Relaxed surfaces of InY3O6 (Ia-3)

Miller indices refer to the conventional cell with roughly a = 10.5 Å. A slab's termination, or an adsorbate's site, needn't be the most stable one. Unless it was free, the lattice is the bulk crystal's, which may come from another functional.

A (332) slab (20 In, 120 O and 60 Y atoms), relaxed in r2SCAN with the first 77 atoms held:
200
Lattice="14.8598 0 0 0 17.4246 0 0 0 27.4628" pbc="T T F"
O 5.703 17.282 11.519
Y 2.112 3.852 11.551
O 0.252 5.101 11.646
O 5.693 8.217 11.631
O 9.095 8.338 11.609
O 14.788 13.632 11.628
O 9.408 16.853 11.595
Y 7.684 0.901 11.65
O 11.397 14.072 11.768
In 3.715 0.792 11.881
In 11.145 0.792 11.881
O 3.644 5.488 11.896
O 3.786 13.521 11.865
O 10.893 4.937 11.994
Y 14.605 0.684 12.111
O 7.501 5.376 12.133
O 1.737 10.792 12.13
O 7.178 13.908 12.116
O 1.727 1.726 12.242
O 12.881 2.156 12.166
O 13.195 10.67 12.152
Y 5.318 15.157 12.21
O 9.48 2.217 12.274
Y 1.857 14.723 12.287
Y 9.287 14.723 12.287
O 5.442 11.007 12.51
Y 13.257 14.94 12.671
Y 11.399 11.989 12.771
O 14.537 7.614 12.909
O 3.392 16.25 12.873
In 0 11.88 13.001
In 7.43 11.88 13.001
O 11.468 7.511 13.128
O 0.323 16.147 13.092
Y 3.46 11.772 13.231
Y 1.603 8.821 13.331
O 9.418 12.754 13.491
O 5.38 4.119 13.728
Y 5.572 9.038 13.714
Y 13.002 9.038 13.714
O 1.978 4.18 13.835
O 13.133 4.61 13.759
Y 9.542 8.604 13.791
O 1.665 13.09 13.85
O 7.359 0.96 13.869
Y 0.255 5.653 13.891
O 7.682 9.853 13.886
O 13.123 12.969 13.871
O 3.967 1.399 14.008
O 11.216 0.848 14.105
In 3.715 5.544 14.121
In 11.145 5.544 14.121
O 11.074 10.24 14.136
O 3.463 9.689 14.234
O 14.608 1.235 14.356
Y 7.175 5.436 14.351
O 5.451 6.908 14.407
O 0.071 10.129 14.373
O 5.765 15.423 14.392
O 9.166 15.544 14.371
Y 1.857 2.051 14.527
Y 9.287 2.051 14.527
Y 12.748 2.485 14.451
O 9.156 6.479 14.482
O 2.05 6.969 14.514
O 12.871 15.759 14.75
Y 5.827 2.268 14.911
Y 3.969 16.741 15.011
O 10.822 3.578 15.114
O 7.107 12.366 15.149
In 0 16.633 15.241
In 7.43 16.633 15.241
O 7.753 3.474 15.332
O 4.038 12.263 15.368
Y 10.89 16.524 15.471
Y 9.033 13.573 15.571
O 1.988 0.082 15.732
O 1.724 1.142 7.73
O 13.171 1.134 7.778
O 5.54 1.662 8.188
Y 11.542 2.386 8.467
O 14.651 15.405 8.573
In 0.006 2.201 8.67
In 7.438 2.247 8.695
O 9.34 2.958 8.742
Y 3.357 2.183 8.76
O 11.423 15.299 8.796
Y 1.538 16.702 8.863
O 13.128 12.424 9.22
Y 13.035 16.792 9.153
O 7.713 0.16 9.336
O 1.928 12.092 9.271
Y 5.545 17.027 9.334
O 1.607 3.36 9.407
O 13.143 3.355 9.408
O 7.392 8.957 9.422
O 5.313 12.148 9.363
Y 0.196 13.469 9.427
Y 9.626 16.434 9.429
O 3.46 0.176 9.739
O 11.091 0.667 9.656
O 3.854 9.284 9.696
In 11.315 13.454 9.727
O 11.195 8.955 9.759
O 14.67 9.16 9.801
In 3.641 13.27 9.756
O 5.497 14.925 9.849
O 5.688 5.927 9.932
O 9.177 6.059 9.933
O 9.045 14.368 9.945
O 0.093 0.437 9.954
Y 1.851 9.99 10.049
Y 12.807 10.327 9.984
Y 7.095 13.315 9.986
O 2.159 14.815 9.982
Y 9.24 9.884 10.139
Y 5.782 10.148 10.327
O 12.946 6.402 10.433
In 7.426 7.103 10.538
Y 4.053 7.264 10.588
O 10.791 11.585 10.581
O 7.138 2.826 10.707
In 14.771 7.227 10.841
O 4.044 2.716 10.868
Y 10.917 7.051 10.898
O 7.74 11.423 10.875
Y 9.052 4.187 11.006
O 1.932 7.943 11.212
Y 5.569 4.332 11.436
Y 13.034 4.366 11.409
O 12.777 16.761 11.476
Y 5.586 13.771 15.925
O 12.751 8.878 15.999
O 5.747 9.339 15.994
Y 2.142 13.3 16.005
Y 13.015 13.785 15.954
O 5.7 0.285 16.138
O 9.082 0.408 16.117
O 14.794 5.662 16.084
Y 7.694 10.381 16.131
O 0.292 14.566 16.143
O 11.37 6.143 16.245
O 9.379 8.87 16.17
O 3.811 5.543 16.3
O 3.63 14.956 16.283
In 3.748 10.196 16.416
In 11.12 10.231 16.42
O 10.914 14.414 16.379
O 13.175 2.724 16.604
O 1.751 2.821 16.588
Y 5.232 7.216 16.58
O 7.511 14.885 16.643
O 7.125 6.048 16.664
Y 9.289 6.69 16.694
Y 14.576 10.128 16.659
O 1.757 11.189 16.726
O 9.477 11.741 16.705
O 12.818 11.69 16.676
Y 1.836 6.796 16.843
O 5.529 3.126 17.032
Y 13.323 6.882 17.09
O 3.416 8.28 17.182
In 7.538 3.826 17.421
Y 11.386 4.036 17.355
O 0.221 8.192 17.385
O 14.546 17.062 17.368
Y 3.361 3.798 17.623
O 11.488 16.932 17.628
In 0.003 3.98 17.694
O 9.322 4.775 17.839
Y 1.644 0.917 17.907
Y 13.049 1.188 18.082
Y 5.583 1.069 18.21
O 5.332 13.672 18.175
Y 0.332 15.154 18.247
Y 9.497 0.729 18.272
O 1.745 5.097 18.282
O 13.106 5.066 18.286
O 7.365 10.64 18.302
O 13.189 14.191 18.315
O 2.037 13.6 18.377
In 3.773 15.207 18.416
O 3.589 1.776 18.532
O 7.635 1.924 18.464
O 11.09 2.139 18.482
O 3.983 10.936 18.54
In 11.03 15.03 18.467
O 11.117 10.446 18.605
O 0.028 2.123 18.797
O 14.663 11.111 18.836
Y 1.905 11.518 18.835
Y 12.661 11.992 18.841
Y 7.263 15.007 18.838
O 2.116 16.345 18.849
Y 9.298 11.688 18.897
O 9.189 16.061 19.015
O 5.491 16.363 18.951
Y 5.874 11.812 19.145
O 10.796 13.201 19.372
O 7.621 13.046 19.694

A (110) slab (8 In, 48 O and 24 Y atoms), relaxed in r2SCAN with the first 33 atoms held:
80
Lattice="9.0997 0 0 -3.0332 8.5793 0 0 0 28.88" pbc="T T F"
Y 7.791 1.366 11.619
Y 1.724 5.656 11.619
O 2.035 3.438 11.74
O 0.881 0.81 11.812
O 0.881 7.804 11.75
Y 4.342 3.364 11.874
Y 7.375 4.437 13.222
O -2.349 6.662 13.225
O 3.915 8.544 13.154
O 3.717 1.813 13.406
In 1.517 2.145 13.477
O -0.684 2.477 13.548
In 4.55 6.434 13.477
O 2.349 6.207 13.729
Y 1.724 8.432 13.731
O 5.185 4.325 13.8
Y 7.791 0.925 15.08
O 2.152 3.479 15.142
O 0.998 0.851 15.213
O -0.881 5.064 15.204
Y 4.342 2.923 15.334
Y -1.724 7.213 15.334
O 5.596 1.044 15.527
O 5.069 7.292 15.465
O 0.47 7.659 15.455
Y 1.309 5.509 15.589
O 8.102 2.139 16.94
Y 1.309 2.292 16.937
O 5.383 4.185 16.869
O 2.563 6.615 17.121
In 4.55 0 17.192
In -1.517 4.29 17.192
O 3.503 1.964 17.263
O 5.112 0.785 7.79
Y 1.698 5.083 7.839
O 5.418 7.976 7.839
O 3.894 5.101 7.876
Y 4.344 2.896 8.047
O -0.456 5.377 8.025
Y -1.715 7.15 8.044
O 2.052 3.043 8.117
Y 7.254 1.204 8.232
O 6.435 3.287 8.258
Y 4.359 6.575 9.407
O -0.694 8.451 9.386
O 2.01 6.414 9.509
O -0.477 2.299 9.7
In -1.499 4.254 9.701
In 1.498 8.57 9.729
O 6.564 6.253 9.815
Y 1.693 1.989 10.017
O 6.708 0.111 10.068
O 3.996 2.116 10.072
Y -1.304 7.357 11.395
O 6.539 3.229 11.464
O -0.476 5.21 11.469
O 4.042 5.601 11.455
Y 4.763 6.269 17.393
O 0.7 4.406 17.547
O -2.012 6.422 17.473
O 0.962 1.18 18.825
Y 4.73 3.046 18.809
O 5.573 0.921 18.915
Y 7.773 1.324 19.042
O 0.472 7.52 18.952
Y 1.73 5.652 19.137
O 5.107 7.709 19.098
O 6.971 3.514 19.168
O 3.872 5.068 19.168
Y -1.741 7.598 19.453
Y 4.261 0.169 20.631
O 3.611 2.338 20.553
O 0.849 4.232 20.578
In 1.499 2.095 20.719
In 4.534 6.411 20.688
Y -1.22 4.076 20.999
O 6.505 5.902 20.952
O 2.633 7.04 20.969
O -0.689 1.982 21.084
O 2.149 0.097 21.183
